Relaxed surfaces of GdMgPd (P-62m)

Miller indices refer to the conventional cell with roughly a = 7.5 Å, c = 4.0 Å. A slab's termination, or an adsorbate's site, needn't be the most stable one. Unless it was free, the lattice is the bulk crystal's, which may come from another functional.

A (0001) slab (6 Gd, 6 Mg and 6 Pd atoms, net moment 44.2 μB), relaxed in RPBE with the first 9 atoms held:
18
Lattice="7.6053 0 0 -3.8026 6.5863 0 0 0 21.6678" pbc="T T F"
Mg 1.845 0 9.793
Mg -0.923 1.598 9.793
Pd 3.803 2.195 9.793
Pd 0 4.391 9.793
Mg 2.88 4.988 9.793
Pd 0 0 11.875
Gd 4.467 0 11.875
Gd 1.569 2.718 11.875
Gd -2.233 3.868 11.875
Pd 0 0 7.75
Gd 4.526 0 7.864
Gd 1.54 2.667 7.864
Gd -2.263 3.919 7.864
Pd 3.803 2.195 13.755
Pd 0 4.391 13.755
Mg 1.971 0 13.994
Mg -0.985 1.707 13.994
Mg 2.817 4.879 13.994

A (0001) slab (6 Gd, 6 Mg and 6 Pd atoms, net moment 44.1 μB), relaxed in RPBE with the first 9 atoms held:
18
Lattice="7.6053 0 0 -3.8026 6.5863 0 0 0 21.6678" pbc="T T F"
Pd 0 0 6.5
Gd 4.526 0 6.614
Gd 1.54 2.667 6.614
Gd -2.263 3.919 6.614
Mg 1.845 0 8.543
Mg -0.923 1.598 8.543
Pd 3.803 2.195 8.543
Pd 0 4.391 8.543
Mg 2.88 4.988 8.543
Gd 4.517 0 10.597
Gd 1.544 2.674 10.597
Gd -2.259 3.912 10.597
Pd 0 0 10.866
Pd 3.803 2.195 12.474
Pd 0 4.391 12.474
Mg 2.029 0 12.773
Mg -1.014 1.757 12.773
Mg 2.788 4.829 12.773

A (0001) slab (6 Gd, 6 Mg and 6 Pd atoms, net moment 43.9 μB), relaxed in RPBE with the first 9 atoms held:
18
Lattice="7.6053 0 0 -3.8026 6.5863 0 0 0 21.6678" pbc="T T F"
Mg 1.971 0 6.424
Mg -0.985 1.707 6.424
Mg 2.817 4.879 6.424
Pd 3.803 2.195 6.663
Pd 0 4.391 6.663
Pd 0 0 8.543
Gd 4.467 0 8.543
Gd 1.569 2.718 8.543
Gd -2.233 3.868 8.543
Mg 1.831 0 10.615
Mg -0.916 1.586 10.615
Mg 2.887 5 10.615
Pd 3.803 2.195 10.762
Pd 0 4.391 10.762
Gd 4.539 0 12.603
Gd 1.533 2.656 12.603
Gd -2.269 3.931 12.603
Pd 0 0 12.677

A (0001) slab with N added as an adsorbate (6 Gd, 6 Mg, 1 N and 6 Pd atoms, net moment 43.2 μB), relaxed in RPBE with the first 9 atoms held:
19
Lattice="7.6053 0 0 -3.8026 6.5863 0 0 0 21.6678" pbc="T T F"
Mg 1.971 0 6.424
Mg -0.985 1.707 6.424
Mg 2.817 4.879 6.424
Pd 3.803 2.195 6.663
Pd 0 4.391 6.663
Pd 0 0 8.543
Gd 4.467 0 8.543
Gd 1.569 2.718 8.543
Gd -2.233 3.868 8.543
Mg -0.889 1.622 10.646
Pd 3.803 2.195 10.574
Mg 2.843 5.006 10.646
Mg -1.954 6.545 10.646
Pd 0 4.391 10.785
Pd 0 0 12.669
Gd 4.497 0.198 12.79
Gd 1.726 2.593 12.79
Gd 5.185 3.796 12.79
N 3.803 2.195 13.372
